Relaxed point defects in Os4B5 (P-6m2)

Each is one defect in a periodic cell, named by the atoms that it adds and removes. Nearby atoms may have rearranged, and its site needn't be the most stable one. Unless it was free, the lattice is the bulk crystal's, which may come from another functional.

One interstitial H atom (B30HOs24), relaxed in r2SCAN with the lattice free:
55
Lattice="-4.3725 -2.5244 0 4.3725 -2.5244 0 0 0 24.3151" pbc="T T T"
B -1.456 -4.207 1.389
B -2.914 -1.683 1.389
B 0.001 -1.682 1.389
Os -2.913 -3.366 2.834
Os 0.001 -3.365 2.834
Os -1.456 -0.841 2.834
B -1.456 -4.207 4.254
B -2.914 -1.683 4.254
B 0.001 -1.682 4.254
B -2.913 -3.366 5.034
B 0.001 -3.365 5.034
B -1.456 -0.841 5.034
Os -1.456 -4.207 6.449
Os -2.914 -1.683 6.449
Os 0.001 -1.682 6.449
B -2.913 -3.366 7.884
B 0.001 -3.365 7.884
B -1.457 -0.842 7.884
Os -1.453 -4.209 9.291
Os -2.916 -1.684 9.291
Os 0.001 -1.679 9.291
B -2.894 -3.377 10.684
B 0.001 -3.343 10.684
B -1.476 -0.852 10.684
H -4.371 -2.524 11.836
Os -1.489 -4.188 12.15
Os -2.881 -1.664 12.15
Os 0.001 -1.72 12.15
B -2.909 -3.368 13.614
B 0.001 -3.36 13.614
B -1.461 -0.844 13.614
Os -1.455 -4.208 15.006
Os -2.915 -1.683 15.006
Os 0.001 -1.681 15.006
B -2.914 -3.365 16.413
B 0.001 -3.366 16.413
B -1.456 -0.841 16.413
Os -1.456 -4.207 17.849
Os -2.914 -1.683 17.849
Os 0.001 -1.682 17.849
B -2.913 -3.366 19.264
B 0.001 -3.365 19.264
B -1.456 -0.841 19.264
B -1.456 -4.207 20.044
B -2.914 -1.683 20.044
B 0.001 -1.683 20.044
Os -2.913 -3.366 21.463
Os 0.001 -3.365 21.463
Os -1.456 -0.841 21.463
B -1.456 -4.207 22.908
B -2.914 -1.683 22.908
B 0.001 -1.682 22.908
Os -2.913 -3.366 24.306
Os 0.001 -3.365 24.306
Os -1.456 -0.841 24.306
